Relaxed structures from a DFT study of these cases:
- tricarbonyl(trimethylenemethane)ruthenium adsorbed on a full inhibitor layer of CF3COOH (bound by CF3COOH → C2O2F3* + ½ H2; 6.3 per nm²) on bare Ru(0001)
- the reaction [C2F3O2]* + Ru(tmm)(CO)3 → [C2F3O2]Ru(tmm)(CO)2* + CO (Ru(tmm)(CO)3 = tricarbonyl(trimethylenemethane)ruthenium) at a full inhibitor layer of CF3COOH (bound by CF3COOH → C2O2F3* + ½ H2; 6.3 per nm²) on bare Ru(0001)
- the reaction Ru(tmm)(CO)3 → Ru(tmm)(CO)2* + CO* (Ru(tmm)(CO)3 = tricarbonyl(trimethylenemethane)ruthenium) at a full inhibitor layer of CF3COOH (bound by CF3COOH → C2O2F3* + ½ H2; 6.3 per nm²) on bare Ru(0001)
- the reaction Ru(tmm)(CO)3 → C7H5O3Ru* + H* (by C-H scission; Ru(tmm)(CO)3 = tricarbonyl(trimethylenemethane)ruthenium) at a full inhibitor layer of CF3COOH (bound by CF3COOH → C2O2F3* + ½ H2; 6.3 per nm²) on bare Ru(0001)
- tricarbonyl(trimethylenemethane)ruthenium adsorbed on a full inhibitor layer of CF3COOH (bound by CF3COOH → C2O2F3* + ½ H2; 6.3 per nm²), less one molecule per cell, on bare Ru(0001)
- the reaction Ru(tmm)(CO)3 → C7H5O3Ru* + H* (by C-H scission; Ru(tmm)(CO)3 = tricarbonyl(trimethylenemethane)ruthenium) at a full inhibitor layer of CF3COOH (bound by CF3COOH → C2O2F3* + ½ H2; 6.3 per nm²), less one molecule per cell, on bare Ru(0001)
- the reaction [C2F3O2]* + Ru(tmm)(CO)3 → [C2F3O2]Ru(tmm)(CO)2* + CO (Ru(tmm)(CO)3 = tricarbonyl(trimethylenemethane)ruthenium) at a full inhibitor layer of CF3COOH (bound by CF3COOH → C2O2F3* + ½ H2; 6.3 per nm²), less one molecule per cell, on bare Ru(0001)

They can include metastable forms and reference structures, such as a clean host or a free molecule. Learned potentials proposed many of the starting structures, and made any amorphous part.

A slab (C25F27H6O21Ru101), relaxed in r2SCAN+rVV10 with the first 50 atoms held:
180
Lattice="13.485 0 0 -6.7425 11.6784 0 0 0 30" pbc="T T F"
Ru 0 1.557 6
Ru 2.697 1.557 6
Ru 5.394 1.557 6
Ru 8.091 1.557 6
Ru 10.788 1.557 6
Ru -1.349 3.893 6
Ru 1.348 3.893 6
Ru 4.045 3.893 6
Ru 6.742 3.893 6
Ru 9.439 3.893 6
Ru -2.697 6.229 6
Ru 0 6.229 6
Ru 2.697 6.229 6
Ru 5.394 6.229 6
Ru 8.091 6.229 6
Ru -4.046 8.564 6
Ru -1.349 8.564 6
Ru 1.348 8.564 6
Ru 4.045 8.564 6
Ru 6.742 8.564 6
Ru -5.394 10.9 6
Ru -2.697 10.9 6
Ru 0 10.9 6
Ru 2.697 10.9 6
Ru 5.394 10.9 6
Ru 1.348 0.779 8.126
Ru 4.045 0.779 8.126
Ru 6.742 0.779 8.126
Ru 9.439 0.779 8.126
Ru 12.136 0.779 8.126
Ru 0 3.114 8.126
Ru 2.697 3.114 8.126
Ru 5.394 3.114 8.126
Ru 8.091 3.114 8.126
Ru 10.788 3.114 8.126
Ru -1.349 5.45 8.126
Ru 1.348 5.45 8.126
Ru 4.045 5.45 8.126
Ru 6.742 5.45 8.126
Ru 9.439 5.45 8.126
Ru -2.697 7.786 8.126
Ru 0 7.786 8.126
Ru 2.697 7.786 8.126
Ru 5.394 7.786 8.126
Ru 8.091 7.786 8.126
Ru -4.046 10.121 8.126
Ru -1.349 10.121 8.126
Ru 1.348 10.121 8.126
Ru 4.045 10.121 8.126
Ru 6.742 10.121 8.126
Ru 8.089 1.555 10.249
Ru 4.04 8.568 10.241
Ru -2.698 10.9 10.242
Ru 2.697 10.901 10.25
Ru 5.392 10.898 10.25
Ru 0.003 1.558 10.252
Ru 2.691 1.556 10.263
Ru 5.396 1.552 10.252
Ru 10.784 1.558 10.254
Ru -1.344 3.893 10.263
Ru 1.351 3.889 10.269
Ru 4.039 3.897 10.261
Ru 6.748 3.891 10.251
Ru 9.441 3.898 10.251
Ru -2.696 6.24 10.272
Ru 0.003 6.225 10.266
Ru 2.697 6.225 10.264
Ru 5.39 6.217 10.25
Ru 8.089 6.224 10.261
Ru -4.047 8.558 10.265
Ru -1.349 8.553 10.264
Ru 1.35 8.566 10.262
Ru 6.747 8.563 10.251
Ru -5.399 10.903 10.256
Ru 0.008 10.905 10.257
Ru 5.386 7.815 12.249
Ru 1.315 0.76 12.318
Ru 4.053 0.772 12.284
Ru 6.761 0.792 12.314
Ru 9.479 0.767 12.269
Ru 12.084 0.789 12.268
Ru -0.004 3.108 12.328
Ru 2.741 3.085 12.321
Ru 5.405 3.13 12.259
Ru 8.111 3.092 12.305
Ru 10.795 3.068 12.27
Ru 1.341 5.425 12.311
Ru 6.741 5.449 12.301
Ru 9.46 5.44 12.3
Ru -1.377 5.457 12.313
Ru 4.054 5.471 12.326
Ru -2.703 7.829 12.341
Ru 0.007 7.798 12.307
Ru 2.723 7.785 12.295
Ru 8.061 7.767 12.306
Ru -4.037 10.117 12.277
Ru -1.346 10.14 12.254
Ru 1.352 10.115 12.316
Ru 4.053 10.144 12.279
Ru 6.716 10.129 12.293
O 4.1 0.887 14.347
O -3.973 10.041 14.321
O 1.061 0.585 14.4
O 6.987 0.929 14.397
O 3.101 2.9 14.41
O 8.143 2.862 14.387
O 0.193 3.254 14.4
O 1.268 5.234 14.374
O 9.641 5.311 14.374
O -1.6 5.389 14.399
O 6.825 5.58 14.37
O 4.061 5.758 14.42
O 7.854 7.583 14.391
O 2.904 7.689 14.358
O 0.066 7.989 14.373
O 1.197 9.941 14.387
O 6.631 10.336 14.355
O -2.784 8.14 14.48
C 7.677 1.829 14.93
C 3.73 1.937 14.92
C 0.778 4.221 14.936
C -2.723 5.219 14.929
C 7.366 6.557 14.933
C 3.519 6.757 14.94
C 0.6 8.977 14.928
C -6.37 11.351 14.917
C -3.391 9.127 14.954
F 12.449 0.819 16.356
C 8.108 1.629 16.4
F 9.453 1.636 16.428
C 4.181 2.086 16.397
C -2.709 4.747 16.403
C 6.678 11.566 16.382
F -1.889 3.691 16.49
C 0.975 4.191 16.469
C 7.433 6.528 16.475
C 3.634 6.976 16.466
C 0.405 9.097 16.453
C -3.488 9.36 16.483
F 4.709 3.301 16.572
F 5.119 1.186 16.688
F 2.273 4.37 16.742
F 4.171 8.187 16.679
F -0.546 10.027 16.651
F 9.574 4.352 16.799
F -4.778 9.322 16.843
F -3.041 10.585 16.774
F 7.695 0.472 16.89
F 8.693 6.735 16.872
F 6.181 10.455 16.913
F 0.594 3.037 16.997
F 0.298 5.186 17.042
F 7.015 5.371 16.962
F 4.387 6.056 17.047
F 2.424 6.966 17.023
F 6.682 7.513 16.974
F -0.008 7.961 16.994
F 0.935 0.327 17.137
F 1.519 9.501 17.058
F 3.163 1.916 17.235
F 7.653 2.611 17.175
F -2.275 5.707 17.214
F -2.808 8.467 17.182
H 2.853 11.566 18.505
H 10.046 2.306 18.881
H 4.117 10.322 18.981
C 3.776 11.35 19.028
C 11.488 0.71 19.185
C 10.956 2.021 19.394
H 11.639 2.827 19.634
C 12.603 0.373 20.015
H 6.242 11.038 19.99
H -0.166 1.146 20.267
Ru 10.634 0.574 21.075
C 8.759 0.886 21.279
O 7.633 1.078 21.346
C 3.973 10.609 22.051
C 11.226 1.715 22.492
O 4.044 9.607 22.598
O 11.606 2.417 23.31

A slab (C25F27H6O21Ru101), relaxed in r2SCAN+rVV10 with the first 50 atoms held:
180
Lattice="13.485 0 0 -6.7425 11.6784 0 0 0 30" pbc="T T F"
Ru 0 1.557 6
Ru 2.697 1.557 6
Ru 5.394 1.557 6
Ru 8.091 1.557 6
Ru 10.788 1.557 6
Ru -1.349 3.893 6
Ru 1.348 3.893 6
Ru 4.045 3.893 6
Ru 6.742 3.893 6
Ru 9.439 3.893 6
Ru -2.697 6.229 6
Ru 0 6.229 6
Ru 2.697 6.229 6
Ru 5.394 6.229 6
Ru 8.091 6.229 6
Ru -4.046 8.564 6
Ru -1.349 8.564 6
Ru 1.348 8.564 6
Ru 4.045 8.564 6
Ru 6.742 8.564 6
Ru -5.394 10.9 6
Ru -2.697 10.9 6
Ru 0 10.9 6
Ru 2.697 10.9 6
Ru 5.394 10.9 6
Ru 1.348 0.779 8.126
Ru 4.045 0.779 8.126
Ru 6.742 0.779 8.126
Ru 9.439 0.779 8.126
Ru 12.136 0.779 8.126
Ru 0 3.114 8.126
Ru 2.697 3.114 8.126
Ru 5.394 3.114 8.126
Ru 8.091 3.114 8.126
Ru 10.788 3.114 8.126
Ru -1.349 5.45 8.126
Ru 1.348 5.45 8.126
Ru 4.045 5.45 8.126
Ru 6.742 5.45 8.126
Ru 9.439 5.45 8.126
Ru -2.697 7.786 8.126
Ru 0 7.786 8.126
Ru 2.697 7.786 8.126
Ru 5.394 7.786 8.126
Ru 8.091 7.786 8.126
Ru -4.046 10.121 8.126
Ru -1.349 10.121 8.126
Ru 1.348 10.121 8.126
Ru 4.045 10.121 8.126
Ru 6.742 10.121 8.126
Ru 10.793 1.557 10.246
Ru 6.739 3.889 10.248
Ru 9.438 3.892 10.247
Ru 5.391 6.217 10.248
Ru 4.04 8.569 10.247
Ru 5.389 10.899 10.247
Ru 0.003 1.554 10.253
Ru 2.696 1.554 10.259
Ru 5.398 1.552 10.274
Ru 8.089 1.552 10.262
Ru -1.35 3.895 10.255
Ru 1.341 3.892 10.256
Ru 4.052 3.894 10.257
Ru -2.698 6.239 10.27
Ru 0 6.226 10.262
Ru 2.698 6.227 10.263
Ru 8.09 6.227 10.263
Ru -4.051 8.56 10.27
Ru -1.351 8.557 10.26
Ru 1.349 8.563 10.264
Ru 6.749 8.561 10.252
Ru -5.393 10.904 10.257
Ru -2.702 10.905 10.251
Ru 0.008 10.911 10.267
Ru 2.697 10.898 10.252
Ru 5.387 7.817 12.249
Ru 1.327 0.767 12.323
Ru 4.058 0.785 12.316
Ru 6.783 0.788 12.34
Ru 9.458 0.781 12.301
Ru 12.11 0.788 12.262
Ru -0.005 3.105 12.315
Ru 2.69 3.118 12.258
Ru 5.378 3.106 12.319
Ru 8.109 3.124 12.263
Ru 10.784 3.081 12.26
Ru 1.341 5.423 12.302
Ru 6.747 5.444 12.302
Ru 9.461 5.427 12.303
Ru -1.376 5.454 12.308
Ru 4.046 5.465 12.315
Ru -2.702 7.826 12.335
Ru 0.003 7.798 12.303
Ru 2.725 7.776 12.301
Ru 8.061 7.762 12.314
Ru -4.037 10.118 12.289
Ru -1.347 10.143 12.257
Ru 1.349 10.096 12.314
Ru 4.06 10.123 12.276
Ru 6.72 10.127 12.292
O -3.947 10.026 14.335
O 1.07 0.575 14.404
O 9.37 0.871 14.368
O 4.149 0.962 14.387
O 7.122 0.967 14.449
O 5.144 2.985 14.393
O 0.252 3.208 14.385
O 1.299 5.202 14.378
O 9.669 5.214 14.39
O -1.574 5.385 14.393
O 6.853 5.551 14.371
O 4.063 5.72 14.398
O 7.872 7.559 14.403
O 2.929 7.665 14.376
O 0.076 7.954 14.369
O 1.199 9.909 14.396
O 6.656 10.317 14.356
O -2.774 8.111 14.462
C 4.634 1.98 14.943
C 0.831 4.174 14.93
C -2.684 5.169 14.932
C 7.401 6.522 14.938
C 3.546 6.722 14.937
C 0.62 8.93 14.933
C -6.346 11.332 14.921
C 8.269 0.993 14.958
C -3.367 9.1 14.953
F 12.499 0.789 16.394
F -1.775 3.63 16.432
C 1.103 4.086 16.449
C -2.619 4.674 16.395
C 6.719 11.525 16.394
C 8.374 1.301 16.473
C 4.562 1.961 16.488
C 7.514 6.459 16.478
C 3.713 6.902 16.462
C 0.48 9.004 16.465
C -3.43 9.306 16.485
F 2.43 4.216 16.627
F 7.697 2.425 16.732
F 4.245 8.11 16.692
F -0.442 9.945 16.732
F 9.651 1.483 16.817
F 9.684 4.248 16.82
F 8.79 6.658 16.835
F -2.963 10.518 16.786
F 3.312 1.69 16.871
F -4.71 9.268 16.878
F 6.208 10.409 16.905
F 5.355 0.997 16.961
F 0.726 2.928 16.962
F 4.937 3.122 17.009
F 7.118 5.288 16.95
F 4.5 5.972 16.981
F 6.782 7.429 17.028
F 0.068 7.857 16.982
F 1.627 9.365 17.036
F 0.495 5.075 17.099
F 2.527 6.851 17.069
F -2.737 8.393 17.149
F 0.983 0.254 17.154
F 7.884 0.319 17.216
F -2.17 5.621 17.211
H 11.139 0.248 18.669
H 10.659 2.666 18.721
C 11.824 0.396 19.494
C 11.358 2.764 19.54
C 12.306 1.716 19.763
H -1.869 3.774 19.834
H 5.708 11.229 19.75
O 8.011 0.849 20.419
C 9.08 1.055 20.772
C -0.408 1.845 20.959
H 0.247 1.032 21.248
Ru 10.894 1.406 21.259
H -0.113 2.834 21.286
C 4.359 11.638 22.494
C 10.53 2.766 22.556
O 4.519 10.758 23.208
O 10.341 3.604 23.312

A slab (C25F27H6O21Ru101), relaxed in r2SCAN+rVV10 with the first 50 atoms held:
180
Lattice="13.485 0 0 -6.7425 11.6784 0 0 0 30" pbc="T T F"
Ru 0 1.557 6
Ru 2.697 1.557 6
Ru 5.394 1.557 6
Ru 8.091 1.557 6
Ru 10.788 1.557 6
Ru -1.349 3.893 6
Ru 1.348 3.893 6
Ru 4.045 3.893 6
Ru 6.742 3.893 6
Ru 9.439 3.893 6
Ru -2.697 6.229 6
Ru 0 6.229 6
Ru 2.697 6.229 6
Ru 5.394 6.229 6
Ru 8.091 6.229 6
Ru -4.046 8.564 6
Ru -1.349 8.564 6
Ru 1.348 8.564 6
Ru 4.045 8.564 6
Ru 6.742 8.564 6
Ru -5.394 10.9 6
Ru -2.697 10.9 6
Ru 0 10.9 6
Ru 2.697 10.9 6
Ru 5.394 10.9 6
Ru 1.348 0.779 8.126
Ru 4.045 0.779 8.126
Ru 6.742 0.779 8.126
Ru 9.439 0.779 8.126
Ru 12.136 0.779 8.126
Ru 0 3.114 8.126
Ru 2.697 3.114 8.126
Ru 5.394 3.114 8.126
Ru 8.091 3.114 8.126
Ru 10.788 3.114 8.126
Ru -1.349 5.45 8.126
Ru 1.348 5.45 8.126
Ru 4.045 5.45 8.126
Ru 6.742 5.45 8.126
Ru 9.439 5.45 8.126
Ru -2.697 7.786 8.126
Ru 0 7.786 8.126
Ru 2.697 7.786 8.126
Ru 5.394 7.786 8.126
Ru 8.091 7.786 8.126
Ru -4.046 10.121 8.126
Ru -1.349 10.121 8.126
Ru 1.348 10.121 8.126
Ru 4.045 10.121 8.126
Ru 6.742 10.121 8.126
Ru 10.795 1.544 10.246
Ru 8.093 1.566 10.232
Ru 4.026 8.557 10.231
Ru 6.743 8.566 10.245
Ru -0.001 10.897 10.226
Ru 2.688 10.902 10.214
Ru 5.411 10.894 10.215
Ru -0.001 1.553 10.252
Ru 2.698 1.562 10.261
Ru 5.378 1.566 10.255
Ru -1.341 3.895 10.263
Ru 1.353 3.899 10.258
Ru 4.05 3.904 10.264
Ru 6.747 3.893 10.255
Ru 9.45 3.889 10.253
Ru -2.693 6.228 10.251
Ru -0.008 6.235 10.282
Ru 2.694 6.228 10.266
Ru 5.387 6.22 10.264
Ru 8.087 6.232 10.25
Ru -4.051 8.57 10.263
Ru -1.341 8.556 10.262
Ru 1.332 8.561 10.252
Ru -5.382 10.901 10.266
Ru -2.702 10.907 10.261
Ru 6.732 0.788 12.248
Ru 9.452 0.734 12.298
Ru 1.343 0.77 12.298
Ru 4.038 0.796 12.322
Ru 12.093 0.801 12.317
Ru 10.801 3.038 12.291
Ru 0.036 3.127 12.295
Ru 2.732 3.107 12.293
Ru 5.442 3.129 12.313
Ru 8.102 3.126 12.293
Ru -1.4 5.44 12.328
Ru 1.323 5.445 12.301
Ru 9.447 5.442 12.261
Ru 4.027 5.474 12.341
Ru 6.749 5.467 12.285
Ru -2.712 7.791 12.27
Ru 2.653 7.766 12.3
Ru 5.374 7.814 12.27
Ru 8.05 7.772 12.303
Ru -4.018 10.099 12.334
Ru -1.337 10.124 12.264
Ru 1.391 10.141 12.329
Ru 4.092 10.154 12.286
Ru 6.776 10.153 12.292
Ru -0.018 7.834 12.371
C 1.255 11.506 13.917
C 4.278 9.267 14.037
O 7.057 0.534 14.308
C 11.653 1.525 14.284
H 11.176 2.547 14.304
O 2.908 2.956 14.328
O 9.51 5.36 14.298
O 6.772 5.633 14.34
O 2.535 7.499 14.341
O -2.836 7.836 14.298
O -1.27 10.168 14.288
O 1.282 0.618 14.383
O 3.983 0.978 14.423
O 5.723 3.113 14.406
O 7.965 3.141 14.374
O 0.208 3.305 14.376
O 1.112 5.342 14.37
O 7.788 7.621 14.402
O 5.033 8.384 14.388
O 6.986 10.312 14.377
O -1.751 5.212 14.462
O 3.844 5.679 14.458
O -3.925 9.787 14.502
H -0.826 1.717 14.649
O -0.052 8.305 14.585
Ru 2.982 10.785 14.618
C 3.45 1.99 14.925
C 6.851 3.065 14.946
C 0.584 4.357 14.931
C -2.911 5.167 14.927
C 7.185 6.658 14.928
C -3.426 8.739 14.947
C -5.959 11.291 14.937
C 3.166 6.603 14.957
C -0.608 9.346 14.977
H 9.081 1.778 15.244
C 10.941 0.721 15.292
H 5.526 10.683 15.556
C 9.623 0.986 15.723
C 4.677 11.217 15.913
C 2.511 10.069 16.317
F 10.649 3.36 16.422
C 0.336 4.531 16.449
C 10.306 4.662 16.379
F 5.513 6.129 16.407
C 6.668 6.773 16.407
C -3.477 8.3 16.438
C 3.346 2.169 16.459
C 6.833 2.82 16.484
C 3.065 6.838 16.5
F 9.257 7.201 16.5
C -0.564 9.861 16.458
F 0.213 10.951 16.537
C -5.936 11.35 16.491
F 9.011 4.737 16.627
H 9.354 0.779 16.749
F 6.098 1.738 16.71
F -0.271 5.698 16.651
F 6.481 8.054 16.695
F 2.046 2.241 16.767
F 3.9 3.329 16.805
F 1.816 7.195 16.796
F -2.262 7.906 16.836
F 3.86 7.88 16.813
F -1.776 10.291 16.827
F 0.103 0.74 16.907
F -0.414 3.538 16.924
F -4.69 11.464 16.904
F 8.027 2.581 17.022
H 4.45 11.064 16.959
F 6.315 3.856 17.13
F 1.462 4.556 17.144
F 7.028 10.281 17.075
F 3.887 1.202 17.176
F 3.409 5.829 17.272
F -0.116 8.965 17.319
F -3.972 9.17 17.29
F -2.543 5.288 17.352
F 7.368 6.245 17.404
O 2.379 9.859 17.429

A slab (C18F27O18Ru100), relaxed in r2SCAN+rVV10 with the first 50 atoms held:
163
Lattice="13.485 0 0 -6.7425 11.6784 0 0 0 25" pbc="T T F"
Ru 0 1.557 6
Ru 2.697 1.557 6
Ru 5.394 1.557 6
Ru 8.091 1.557 6
Ru 10.788 1.557 6
Ru -1.349 3.893 6
Ru 1.348 3.893 6
Ru 4.045 3.893 6
Ru 6.742 3.893 6
Ru 9.439 3.893 6
Ru -2.697 6.229 6
Ru 0 6.229 6
Ru 2.697 6.229 6
Ru 5.394 6.229 6
Ru 8.091 6.229 6
Ru -4.046 8.564 6
Ru -1.349 8.564 6
Ru 1.348 8.564 6
Ru 4.045 8.564 6
Ru 6.742 8.564 6
Ru -5.394 10.9 6
Ru -2.697 10.9 6
Ru 0 10.9 6
Ru 2.697 10.9 6
Ru 5.394 10.9 6
Ru 1.348 0.779 8.126
Ru 4.045 0.779 8.126
Ru 6.742 0.779 8.126
Ru 9.439 0.779 8.126
Ru 12.136 0.779 8.126
Ru 0 3.114 8.126
Ru 2.697 3.114 8.126
Ru 5.394 3.114 8.126
Ru 8.091 3.114 8.126
Ru 10.788 3.114 8.126
Ru -1.349 5.45 8.126
Ru 1.348 5.45 8.126
Ru 4.045 5.45 8.126
Ru 6.742 5.45 8.126
Ru 9.439 5.45 8.126
Ru -2.697 7.786 8.126
Ru 0 7.786 8.126
Ru 2.697 7.786 8.126
Ru 5.394 7.786 8.126
Ru 8.091 7.786 8.126
Ru -4.046 10.121 8.126
Ru -1.349 10.121 8.126
Ru 1.348 10.121 8.126
Ru 4.045 10.121 8.126
Ru 6.742 10.121 8.126
Ru 8.091 1.552 10.243
Ru 10.785 1.557 10.245
Ru 9.449 3.893 10.24
Ru 1.341 8.563 10.242
Ru 4.038 8.572 10.241
Ru 6.743 8.562 10.247
Ru 5.389 10.901 10.246
Ru 0.003 1.56 10.255
Ru 2.693 1.557 10.276
Ru 5.388 1.559 10.255
Ru -1.338 3.891 10.265
Ru 1.355 3.885 10.27
Ru 4.049 3.889 10.282
Ru 6.74 3.89 10.254
Ru -2.696 6.238 10.263
Ru 0.002 6.225 10.258
Ru 2.701 6.226 10.254
Ru 5.384 6.216 10.252
Ru 8.086 6.226 10.257
Ru -4.051 8.561 10.266
Ru -1.355 8.56 10.27
Ru -5.394 10.904 10.256
Ru -2.692 10.9 10.257
Ru 0.002 10.899 10.254
Ru 2.703 10.9 10.256
Ru 5.379 7.813 12.247
Ru 6.773 0.746 12.267
Ru 1.291 0.755 12.323
Ru 4.046 0.77 12.306
Ru 9.439 0.754 12.288
Ru 12.08 0.797 12.267
Ru 0.003 3.118 12.344
Ru 2.735 3.08 12.338
Ru 5.459 3.099 12.338
Ru 8.124 3.098 12.264
Ru 10.799 3.066 12.267
Ru 1.342 5.438 12.286
Ru 9.46 5.436 12.286
Ru -1.381 5.457 12.308
Ru 4.039 5.483 12.329
Ru 6.736 5.457 12.29
Ru -2.726 7.81 12.324
Ru -0.001 7.802 12.304
Ru 2.7 7.803 12.288
Ru 8.047 7.763 12.306
Ru -4.042 10.112 12.286
Ru -1.298 10.124 12.31
Ru 4.04 10.147 12.285
Ru 6.724 10.119 12.279
Ru 1.391 10.159 12.266
O 8.121 2.936 14.313
O 1.251 5.323 14.313
O 2.833 7.743 14.343
O -4.024 9.972 14.333
O 6.593 10.252 14.342
O 0.837 0.598 14.402
O 3.938 0.838 14.368
O 2.925 2.846 14.429
O 5.872 2.875 14.44
O 0.188 3.342 14.436
O 9.619 5.277 14.358
O -1.627 5.387 14.402
O 6.803 5.573 14.355
O 4.032 5.833 14.415
O 7.806 7.581 14.41
O -2.899 8.024 14.424
O 0.029 8.024 14.371
O -0.925 10.068 14.398
C 7.031 2.725 14.898
C 0.75 4.344 14.925
C -2.749 5.178 14.92
C 7.341 6.54 14.936
C 3.497 6.846 14.922
C -3.469 9.02 14.928
C -0.317 9.095 14.92
C 6.888 11.349 14.885
C 3.446 1.831 14.953
F 6.745 0.741 16.014
F 4.872 11.318 16.068
C 6.184 11.561 16.25
C 7.17 1.997 16.251
F 1.438 9.751 16.292
F -1.887 3.603 16.427
C 10.732 4.625 16.371
C 3.782 7.175 16.403
F 4.537 8.293 16.396
C 0.18 9.273 16.375
C 3.439 1.753 16.501
C 0.902 4.509 16.454
C 7.464 6.422 16.475
C -3.503 9.171 16.464
F -0.428 1.122 16.691
F 8.427 1.911 16.66
F 9.538 4.149 16.694
F 2.14 4.932 16.719
F 8.75 6.539 16.819
F -3.072 10.382 16.795
F 2.27 1.228 16.9
F 7.02 5.241 16.895
F 0.064 5.451 16.889
F -4.755 9.068 16.908
F 4.411 0.982 16.956
F 3.578 2.957 17.042
F 4.448 6.2 17.007
F 0.192 8.115 17.018
F 0.685 3.388 17.121
F 2.681 7.441 17.089
F 6.793 7.384 17.097
F -2.734 8.262 17.061
F -0.543 10.136 17.07
F 6.439 2.551 17.208
F 6.643 10.714 17.167
F -2.403 5.543 17.263

A slab (C25F27H6O21Ru101), relaxed in r2SCAN+rVV10 with the first 50 atoms held:
180
Lattice="13.485 0 0 -6.7425 11.6784 0 0 0 30" pbc="T T F"
Ru 0 1.557 6
Ru 2.697 1.557 6
Ru 5.394 1.557 6
Ru 8.091 1.557 6
Ru 10.788 1.557 6
Ru -1.349 3.893 6
Ru 1.348 3.893 6
Ru 4.045 3.893 6
Ru 6.742 3.893 6
Ru 9.439 3.893 6
Ru -2.697 6.229 6
Ru 0 6.229 6
Ru 2.697 6.229 6
Ru 5.394 6.229 6
Ru 8.091 6.229 6
Ru -4.046 8.564 6
Ru -1.349 8.564 6
Ru 1.348 8.564 6
Ru 4.045 8.564 6
Ru 6.742 8.564 6
Ru -5.394 10.9 6
Ru -2.697 10.9 6
Ru 0 10.9 6
Ru 2.697 10.9 6
Ru 5.394 10.9 6
Ru 1.348 0.779 8.126
Ru 4.045 0.779 8.126
Ru 6.742 0.779 8.126
Ru 9.439 0.779 8.126
Ru 12.136 0.779 8.126
Ru 0 3.114 8.126
Ru 2.697 3.114 8.126
Ru 5.394 3.114 8.126
Ru 8.091 3.114 8.126
Ru 10.788 3.114 8.126
Ru -1.349 5.45 8.126
Ru 1.348 5.45 8.126
Ru 4.045 5.45 8.126
Ru 6.742 5.45 8.126
Ru 9.439 5.45 8.126
Ru -2.697 7.786 8.126
Ru 0 7.786 8.126
Ru 2.697 7.786 8.126
Ru 5.394 7.786 8.126
Ru 8.091 7.786 8.126
Ru -4.046 10.121 8.126
Ru -1.349 10.121 8.126
Ru 1.348 10.121 8.126
Ru 4.045 10.121 8.126
Ru 6.742 10.121 8.126
Ru 10.79 1.566 10.238
Ru 1.351 8.555 10.239
Ru 4.035 8.554 10.24
Ru 6.74 8.561 10.231
Ru 0.001 10.902 10.232
Ru 2.699 10.905 10.239
Ru 5.395 10.901 10.224
Ru 0.005 1.559 10.264
Ru 2.695 1.551 10.278
Ru 5.39 1.559 10.265
Ru 8.093 1.566 10.254
Ru -1.341 3.895 10.265
Ru 1.348 3.883 10.272
Ru 4.04 3.893 10.266
Ru 6.748 3.898 10.269
Ru 9.438 3.88 10.254
Ru -2.695 6.234 10.259
Ru 0 6.224 10.263
Ru 2.696 6.219 10.253
Ru 5.39 6.215 10.256
Ru 8.086 6.222 10.254
Ru -4.042 8.569 10.26
Ru -1.344 8.557 10.262
Ru -5.385 10.899 10.259
Ru -2.694 10.904 10.263
Ru 5.386 7.812 12.242
Ru 1.299 0.743 12.321
Ru 4.057 0.781 12.319
Ru 6.752 0.76 12.277
Ru 12.106 0.792 12.263
Ru -0.016 3.113 12.342
Ru 2.713 3.08 12.322
Ru 5.423 3.129 12.299
Ru 8.092 3.121 12.335
Ru 10.79 3.093 12.268
Ru 1.33 5.428 12.294
Ru 9.452 5.439 12.279
Ru -1.387 5.463 12.311
Ru 4.039 5.461 12.32
Ru 6.739 5.485 12.318
Ru 2.715 7.737 12.325
Ru -2.708 7.808 12.303
Ru 0.008 7.802 12.31
Ru 8.063 7.778 12.271
Ru -4.018 10.112 12.311
Ru -1.307 10.113 12.299
Ru 4.118 10.127 12.303
Ru 6.75 10.099 12.27
Ru 1.358 10.217 12.304
Ru 9.461 0.826 12.42
H 2.647 9.389 13.162
C 1.491 11.497 13.922
C 3.961 11.495 14.032
H 4.185 10.367 14.172
O 1.197 5.269 14.337
O 7.911 7.698 14.344
H 7.311 0.178 14.428
O 0.925 0.513 14.438
O 3.904 0.885 14.41
O 2.787 2.84 14.41
O 5.595 3.135 14.362
O -1.668 5.41 14.428
O 9.57 5.351 14.355
O 3.998 5.6 14.444
O 6.769 5.763 14.447
O 2.862 7.544 14.4
O -2.801 7.988 14.392
O 0.135 8.05 14.422
O -3.895 9.958 14.412
O -0.926 10.045 14.389
O 6.697 10.158 14.364
H 11.534 0.355 14.509
O 7.844 3.09 14.472
O 0.071 3.321 14.466
C 9.416 0.206 14.612
C 3.259 1.812 14.949
C 0.624 4.332 14.947
C -2.804 5.243 14.921
C 7.351 6.75 14.942
C -3.298 8.997 14.945
C -0.182 9.162 14.883
C -6.451 11.227 14.916
C 6.695 3.082 14.961
C 3.461 6.598 14.962
C 9.424 0.952 15.869
H 10.209 1.7 15.896
H 8.475 1.413 16.08
F 1.852 9.599 16.126
C 0.454 9.539 16.248
F 11.237 3.454 16.289
C 6.442 11.417 16.34
C 10.628 4.662 16.35
F 12.73 0.979 16.5
C 2.927 1.645 16.458
C 6.49 2.868 16.48
C 0.694 4.576 16.475
C 3.627 6.853 16.474
C 7.437 6.896 16.475
C -3.09 9.094 16.478
F 5.325 10.586 16.474
F 6 1.611 16.634
F 4.416 7.958 16.591
F 0.102 10.758 16.633
F 1.621 1.859 16.654
F 0.235 5.802 16.744
F 9.387 4.444 16.755
F 8.721 6.871 16.846
F -2.22 10.066 16.767
F 3.201 0.416 16.876
F 1.982 4.536 16.852
F 6.936 8.079 16.859
F 5.624 3.734 16.964
F -2.572 7.969 16.973
F 4.202 5.866 17.128
F 6.807 5.934 17.128
F 2.473 7.155 17.071
F -4.228 9.381 17.109
F 3.579 2.503 17.235
F 7.594 2.937 17.224
F 0.026 3.706 17.22
F 0.206 8.675 17.21
F -2.239 5.396 17.263
F -6.237 11.108 17.332
Ru 3.125 11.182 17.443
C 8.395 0.049 18.411
C 10.77 0.824 18.37
C 3.57 9.708 18.728
O 11.235 1.653 18.998
O 7.564 0.432 19.09
O 3.807 8.959 19.545
